Relaxed structures from a DFT study of a neutral Al atom on Ga's site in clean GaAs(001)-β2(2×4)

They can include metastable forms and reference structures, such as a clean host or a free molecule. Learned potentials proposed many of the starting structures, and made any amorphous part.

A slab (AlAs88Ga75H24), relaxed in r2SCAN+rVV10 with the first 56 atoms held:
188
Lattice="15.9741 0 0 0 15.9741 0 0 0 27.5" pbc="T T F"
H 0.833 0 6
H 3.16 0 6
H 7.154 0 6
H 8.82 0 6
H 11.147 0 6
H 15.141 0 6
H 3.16 3.994 6
H 4.827 3.994 6
H 7.154 3.994 6
H 11.147 3.994 6
H 12.814 3.994 6
H 15.141 3.994 6
H 0.833 7.987 6
H 3.16 7.987 6
H 7.154 7.987 6
H 8.82 7.987 6
H 11.147 7.987 6
H 15.141 7.987 6
H 3.16 11.981 6
H 4.827 11.981 6
H 7.154 11.981 6
H 11.147 11.981 6
H 12.814 11.981 6
H 15.141 11.981 6
As 1.997 0 6.994
As 5.99 0 6.994
As 9.984 0 6.994
As 13.977 0 6.994
As 1.997 3.994 6.994
As 5.99 3.994 6.994
As 9.984 3.994 6.994
As 13.977 3.994 6.994
As 1.997 7.987 6.994
As 5.99 7.987 6.994
As 9.984 7.987 6.994
As 13.977 7.987 6.994
As 1.997 11.981 6.994
As 5.99 11.981 6.994
As 9.984 11.981 6.994
As 13.977 11.981 6.994
Ga 1.997 1.997 8.406
Ga 5.99 1.997 8.406
Ga 9.984 1.997 8.406
Ga 13.977 1.997 8.406
Ga 1.997 5.99 8.406
Ga 5.99 5.99 8.406
Ga 9.984 5.99 8.406
Ga 13.977 5.99 8.406
Ga 1.997 9.984 8.406
Ga 5.99 9.984 8.406
Ga 9.984 9.984 8.406
Ga 13.977 9.984 8.406
Ga 1.997 13.977 8.406
Ga 5.99 13.977 8.406
Ga 9.984 13.977 8.406
Ga 13.977 13.977 8.406
As 0.02 2.02 9.823
As 4.008 1.957 9.829
As 8.013 2.024 9.83
As 12.001 1.953 9.823
As 0.02 5.964 9.812
As 4.015 6.033 9.808
As 8.004 5.958 9.808
As 12 6.036 9.811
As 4.008 9.944 9.829
As 12.001 9.94 9.823
As 0.02 10.008 9.823
As 8.013 10.011 9.83
As 8.004 13.947 9.808
As 0.02 13.951 9.812
As 4.015 14.02 9.808
As 12 14.024 9.811
Ga 0.1 3.998 11.242
Ga 4.037 4.009 11.185
Ga 12.039 4 11.174
Ga 0.049 7.979 11.222
Ga 8.049 7.969 11.213
Ga 0.1 11.986 11.242
Ga 4.038 11.996 11.186
Ga 12.039 11.99 11.173
Ga 0.049 15.966 11.223
Ga 8.049 15.958 11.215
Ga 8.102 4.006 11.253
Ga 4.091 7.974 11.28
Ga 12.09 7.98 11.286
Ga 8.103 11.995 11.252
Ga 4.091 15.961 11.28
Ga 12.09 15.968 11.287
As 2.075 4.026 12.644
As 6.053 3.993 12.588
As 10.095 4.023 12.643
As 14.04 4.012 12.589
As 2.076 12.013 12.644
As 6.054 11.98 12.588
As 10.096 12.012 12.644
As 14.041 11.999 12.589
As 2.058 7.954 12.654
As 6.084 7.984 12.679
As 10.049 7.952 12.653
As 14.071 7.968 12.702
As 2.059 15.941 12.654
As 10.05 15.942 12.655
As 6.084 15.97 12.679
As 14.071 15.955 12.703
Ga 2.097 2.012 13.994
Ga 6.065 2.03 14.041
Ga 10.034 2.011 13.994
Ga 14.051 2.044 14.025
Ga 6.066 5.952 14.041
Ga 2.096 9.999 13.994
Ga 6.062 10.017 14.042
Al 10.033 9.997 13.998
Ga 14.055 10.031 14.025
Ga 6.066 13.939 14.041
Ga 14.053 5.938 14.098
Ga 2.004 5.973 14.132
Ga 10.128 5.969 14.13
Ga 14.053 13.925 14.098
Ga 2.004 13.959 14.133
Ga 10.128 13.96 14.131
As 0.119 2.046 15.374
As 4.068 2.046 15.439
As 12.012 2.031 15.375
As 8.063 2.057 15.438
As 0.12 10.033 15.375
As 4.066 10.033 15.44
As 8.06 10.047 15.441
As 12.015 10.018 15.372
As 4.065 5.936 15.455
As 8.067 5.928 15.453
As 4.065 13.923 15.455
As 8.067 13.914 15.454
As 0.006 5.954 15.609
As 12.126 5.96 15.609
As 0.006 13.941 15.609
As 12.126 13.945 15.61
Ga 4.054 0.001 16.748
Ga 8.078 0.002 16.736
Ga 4.054 7.987 16.748
Ga 8.076 7.99 16.738
Ga 12.299 0.117 16.837
Ga 15.809 0.121 16.826
Ga 12.302 8.107 16.838
Ga 15.809 8.108 16.827
Ga 12.217 3.868 16.977
Ga 15.891 3.872 16.987
Ga 4.119 3.987 16.96
Ga 8.017 3.989 16.967
Ga 12.221 11.852 16.979
Ga 15.891 11.859 16.988
Ga 4.119 11.975 16.961
Ga 8.013 11.977 16.972
As 1.966 0.014 18.097
As 6.069 0.001 18.078
As 10.162 0.014 18.094
As 1.967 8.001 18.098
As 6.069 7.987 18.079
As 10.162 8.002 18.094
As 14.057 0.706 18.44
As 2.082 3.981 18.401
As 10.056 3.981 18.402
As 14.06 8.694 18.443
As 2.083 11.968 18.402
As 10.056 11.968 18.403
As 14.051 3.232 18.499
As 6.066 3.983 18.505
As 14.054 11.216 18.503
As 6.064 11.971 18.508
Ga 2.664 6.13 19.446
Ga 9.471 6.131 19.445
Ga 2.663 14.118 19.447
Ga 9.471 14.117 19.445
Ga 2.682 1.854 19.473
Ga 9.453 1.855 19.473
Ga 2.683 9.841 19.474
Ga 9.452 9.842 19.475
Ga 6.069 1.777 19.741
Ga 6.068 6.195 19.726
Ga 6.068 9.763 19.743
Ga 6.068 14.184 19.726
As 4.123 6.718 21.239
As 8.014 6.718 21.239
As 4.123 14.708 21.239
As 8.013 14.706 21.24
As 4.131 1.239 21.26
As 8.006 1.238 21.262
As 4.13 9.224 21.261
As 8.006 9.224 21.263

A slab (AlAs88Ga75H24), relaxed in r2SCAN+rVV10 with the first 56 atoms held:
188
Lattice="15.9741 0 0 0 15.9741 0 0 0 27.5" pbc="T T F"
H 0.833 0 6
H 3.16 0 6
H 7.154 0 6
H 8.82 0 6
H 11.147 0 6
H 15.141 0 6
H 3.16 3.994 6
H 4.827 3.994 6
H 7.154 3.994 6
H 11.147 3.994 6
H 12.814 3.994 6
H 15.141 3.994 6
H 0.833 7.987 6
H 3.16 7.987 6
H 7.154 7.987 6
H 8.82 7.987 6
H 11.147 7.987 6
H 15.141 7.987 6
H 3.16 11.981 6
H 4.827 11.981 6
H 7.154 11.981 6
H 11.147 11.981 6
H 12.814 11.981 6
H 15.141 11.981 6
As 1.997 0 6.994
As 5.99 0 6.994
As 9.984 0 6.994
As 13.977 0 6.994
As 1.997 3.994 6.994
As 5.99 3.994 6.994
As 9.984 3.994 6.994
As 13.977 3.994 6.994
As 1.997 7.987 6.994
As 5.99 7.987 6.994
As 9.984 7.987 6.994
As 13.977 7.987 6.994
As 1.997 11.981 6.994
As 5.99 11.981 6.994
As 9.984 11.981 6.994
As 13.977 11.981 6.994
Ga 1.997 1.997 8.406
Ga 5.99 1.997 8.406
Ga 9.984 1.997 8.406
Ga 13.977 1.997 8.406
Ga 1.997 5.99 8.406
Ga 5.99 5.99 8.406
Ga 9.984 5.99 8.406
Ga 13.977 5.99 8.406
Ga 1.997 9.984 8.406
Ga 5.99 9.984 8.406
Ga 9.984 9.984 8.406
Ga 13.977 9.984 8.406
Ga 1.997 13.977 8.406
Ga 5.99 13.977 8.406
Ga 9.984 13.977 8.406
Ga 13.977 13.977 8.406
As 0.02 2.019 9.822
As 4.008 1.957 9.829
As 8.013 2.024 9.83
As 12 1.951 9.822
As 0.02 5.964 9.812
As 4.015 6.032 9.809
As 8.004 5.959 9.809
As 12 6.036 9.812
As 4.008 9.944 9.829
As 12.001 9.94 9.822
As 0.02 10.009 9.822
As 8.013 10.011 9.83
As 8.004 13.947 9.809
As 0.02 13.951 9.812
As 4.015 14.019 9.808
As 12 14.023 9.812
Ga 0.099 3.996 11.24
Ga 4.037 4.008 11.186
Ga 12.039 3.998 11.172
Ga 0.049 7.981 11.221
Ga 8.049 7.971 11.215
Ga 0.1 11.986 11.242
Ga 4.037 11.995 11.185
Ga 12.039 11.988 11.174
Ga 0.049 15.966 11.223
Ga 8.049 15.958 11.215
Ga 8.102 4.006 11.253
Ga 4.091 7.973 11.28
Ga 12.091 7.983 11.286
Ga 8.102 11.994 11.253
Ga 4.091 15.96 11.28
Ga 12.09 15.968 11.287
As 2.075 4.026 12.643
As 6.053 3.993 12.588
As 10.094 4.025 12.643
As 14.039 4.014 12.588
As 2.076 12.013 12.644
As 6.054 11.98 12.588
As 10.094 12.013 12.644
As 14.04 12.001 12.589
As 2.059 7.954 12.654
As 6.085 7.983 12.679
As 10.051 7.954 12.654
As 14.072 7.97 12.703
As 2.059 15.941 12.654
As 10.05 15.941 12.655
As 6.085 15.97 12.679
As 14.071 15.955 12.703
Ga 2.097 2.012 13.995
Ga 6.065 2.03 14.041
Ga 10.034 2.011 13.994
Ga 14.051 2.045 14.024
Ga 6.066 5.952 14.041
Ga 2.097 9.999 13.995
Ga 6.065 10.017 14.041
Ga 10.035 9.998 13.994
Ga 14.052 10.035 14.024
Ga 6.066 13.939 14.041
Al 14.053 5.942 14.1
Ga 2.006 5.972 14.134
Ga 10.127 5.971 14.133
Ga 14.052 13.927 14.098
Ga 2.005 13.959 14.133
Ga 10.128 13.959 14.132
As 0.119 2.046 15.374
As 4.068 2.046 15.44
As 12.011 2.03 15.375
As 8.063 2.056 15.438
As 0.119 10.032 15.373
As 4.068 10.033 15.439
As 8.064 10.043 15.438
As 12.012 10.017 15.375
As 4.066 5.936 15.455
As 8.067 5.926 15.454
As 4.066 13.923 15.455
As 8.067 13.913 15.454
As 0.009 5.951 15.612
As 12.124 5.956 15.613
As 0.007 13.94 15.609
As 12.126 13.945 15.61
Ga 4.054 0.001 16.748
Ga 8.078 0.001 16.736
Ga 4.055 7.988 16.748
Ga 8.079 7.989 16.737
Ga 12.299 0.117 16.837
Ga 15.809 0.121 16.826
Ga 12.296 8.103 16.838
Ga 15.812 8.107 16.827
Ga 12.214 3.865 16.982
Ga 15.894 3.869 16.991
Ga 4.119 3.987 16.96
Ga 8.017 3.987 16.968
Ga 12.217 11.853 16.978
Ga 15.891 11.857 16.987
Ga 4.119 11.975 16.96
Ga 8.017 11.975 16.968
As 1.966 0.014 18.098
As 6.07 0.001 18.078
As 10.162 0.014 18.095
As 1.968 8.004 18.1
As 6.07 7.989 18.078
As 10.161 8.004 18.097
As 14.058 0.705 18.441
As 2.084 3.98 18.403
As 10.054 3.98 18.406
As 14.058 8.69 18.439
As 2.082 11.969 18.402
As 10.055 11.968 18.404
As 14.052 3.231 18.501
As 6.066 3.983 18.506
As 14.052 11.215 18.499
As 6.066 11.97 18.505
Ga 2.663 6.131 19.446
Ga 9.471 6.131 19.446
Ga 2.663 14.118 19.446
Ga 9.471 14.118 19.446
Ga 2.683 1.853 19.475
Ga 9.452 1.854 19.476
Ga 2.684 9.843 19.475
Ga 9.451 9.844 19.477
Ga 6.069 1.776 19.742
Ga 6.069 6.196 19.725
Ga 6.068 9.764 19.742
Ga 6.069 14.183 19.725
As 4.123 6.719 21.238
As 8.013 6.718 21.24
As 4.123 14.706 21.238
As 8.013 14.705 21.24
As 4.131 1.237 21.261
As 8.005 1.237 21.263
As 4.131 9.225 21.262
As 8.005 9.225 21.264

A slab (AlAs88Ga75H24), relaxed in r2SCAN+rVV10 with the first 56 atoms held:
188
Lattice="15.9741 0 0 0 15.9741 0 0 0 27.5" pbc="T T F"
H 0.833 0 6
H 3.16 0 6
H 7.154 0 6
H 8.82 0 6
H 11.147 0 6
H 15.141 0 6
H 3.16 3.994 6
H 4.827 3.994 6
H 7.154 3.994 6
H 11.147 3.994 6
H 12.814 3.994 6
H 15.141 3.994 6
H 0.833 7.987 6
H 3.16 7.987 6
H 7.154 7.987 6
H 8.82 7.987 6
H 11.147 7.987 6
H 15.141 7.987 6
H 3.16 11.981 6
H 4.827 11.981 6
H 7.154 11.981 6
H 11.147 11.981 6
H 12.814 11.981 6
H 15.141 11.981 6
As 1.997 0 6.994
As 5.99 0 6.994
As 9.984 0 6.994
As 13.977 0 6.994
As 1.997 3.994 6.994
As 5.99 3.994 6.994
As 9.984 3.994 6.994
As 13.977 3.994 6.994
As 1.997 7.987 6.994
As 5.99 7.987 6.994
As 9.984 7.987 6.994
As 13.977 7.987 6.994
As 1.997 11.981 6.994
As 5.99 11.981 6.994
As 9.984 11.981 6.994
As 13.977 11.981 6.994
Ga 1.997 1.997 8.406
Ga 5.99 1.997 8.406
Ga 9.984 1.997 8.406
Ga 13.977 1.997 8.406
Ga 1.997 5.99 8.406
Ga 5.99 5.99 8.406
Ga 9.984 5.99 8.406
Ga 13.977 5.99 8.406
Ga 1.997 9.984 8.406
Ga 5.99 9.984 8.406
Ga 9.984 9.984 8.406
Ga 13.977 9.984 8.406
Ga 1.997 13.977 8.406
Ga 5.99 13.977 8.406
Ga 9.984 13.977 8.406
Ga 13.977 13.977 8.406
As 0.02 2.02 9.823
As 4.008 1.957 9.829
As 8.013 2.024 9.83
As 12.001 1.953 9.823
As 0.02 5.963 9.811
As 4.015 6.033 9.809
As 8.004 5.96 9.809
As 11.999 6.036 9.811
As 4.008 9.944 9.829
As 12.001 9.94 9.823
As 0.02 10.008 9.823
As 8.013 10.011 9.83
As 8.004 13.947 9.809
As 0.02 13.952 9.811
As 4.015 14.019 9.808
As 11.999 14.024 9.811
Ga 0.1 3.998 11.242
Ga 4.037 4.008 11.185
Ga 12.039 4 11.174
Ga 0.049 7.977 11.221
Ga 8.049 7.971 11.215
Ga 0.1 11.987 11.241
Ga 4.037 11.996 11.186
Ga 12.038 11.99 11.172
Ga 0.049 15.966 11.223
Ga 8.049 15.958 11.215
Ga 8.102 4.007 11.253
Ga 4.091 7.974 11.28
Ga 12.091 7.98 11.286
Ga 8.102 11.994 11.253
Ga 4.091 15.96 11.28
Ga 12.09 15.968 11.287
As 2.076 4.026 12.644
As 6.054 3.993 12.588
As 10.094 4.026 12.643
As 14.04 4.009 12.589
As 2.075 12.013 12.644
As 6.053 11.98 12.588
As 10.094 12.013 12.644
As 14.039 11.998 12.588
As 2.059 7.955 12.655
As 6.085 7.983 12.679
As 10.051 7.955 12.655
As 14.072 7.965 12.702
As 2.059 15.941 12.654
As 10.05 15.941 12.654
As 6.085 15.97 12.679
As 14.071 15.955 12.703
Ga 2.097 2.012 13.994
Ga 6.065 2.03 14.041
Ga 10.034 2.011 13.994
Ga 14.051 2.043 14.025
Ga 6.066 5.952 14.04
Ga 2.1 9.999 13.997
Ga 6.065 10.017 14.04
Ga 10.031 9.999 13.997
Al 14.052 10.029 14.025
Ga 6.066 13.939 14.041
Ga 14.053 5.934 14.096
Ga 2.005 5.973 14.132
Ga 10.128 5.972 14.132
Ga 14.052 13.926 14.096
Ga 2.004 13.959 14.132
Ga 10.128 13.959 14.132
As 0.119 2.047 15.374
As 4.068 2.046 15.439
As 12.011 2.031 15.375
As 8.063 2.056 15.438
As 0.121 10.037 15.374
As 4.07 10.032 15.44
As 8.061 10.043 15.439
As 12.01 10.022 15.375
As 4.066 5.935 15.455
As 8.067 5.926 15.453
As 4.065 13.923 15.455
As 8.067 13.913 15.454
As 0.006 5.955 15.608
As 12.127 5.96 15.609
As 0.006 13.942 15.609
As 12.126 13.946 15.61
Ga 4.054 0.001 16.748
Ga 8.078 0.001 16.736
Ga 4.055 7.987 16.748
Ga 8.079 7.988 16.736
Ga 12.299 0.118 16.837
Ga 15.809 0.122 16.826
Ga 12.297 8.106 16.838
Ga 15.811 8.11 16.827
Ga 12.217 3.869 16.978
Ga 15.891 3.873 16.986
Ga 4.119 3.987 16.96
Ga 8.017 3.987 16.968
Ga 12.215 11.856 16.982
Ga 15.893 11.86 16.991
Ga 4.119 11.975 16.96
Ga 8.016 11.975 16.968
As 1.966 0.014 18.097
As 6.07 0.001 18.077
As 10.162 0.014 18.095
As 1.967 7.999 18.098
As 6.07 7.988 18.078
As 10.162 7.999 18.096
As 14.058 0.706 18.44
As 2.083 3.98 18.401
As 10.056 3.98 18.403
As 14.058 8.693 18.441
As 2.083 11.968 18.403
As 10.055 11.968 18.405
As 14.052 3.232 18.499
As 6.066 3.983 18.505
As 14.052 11.218 18.502
As 6.066 11.97 18.506
Ga 2.664 6.129 19.446
Ga 9.47 6.129 19.446
Ga 2.663 14.118 19.447
Ga 9.47 14.118 19.446
Ga 2.682 1.854 19.473
Ga 9.453 1.854 19.474
Ga 2.682 9.841 19.474
Ga 9.452 9.841 19.475
Ga 6.069 1.777 19.741
Ga 6.069 6.195 19.725
Ga 6.068 9.763 19.742
Ga 6.069 14.183 19.725
As 4.123 6.718 21.238
As 8.013 6.718 21.24
As 4.123 14.707 21.238
As 8.013 14.706 21.24
As 4.131 1.239 21.26
As 8.005 1.239 21.262
As 4.13 9.224 21.261
As 8.006 9.224 21.263
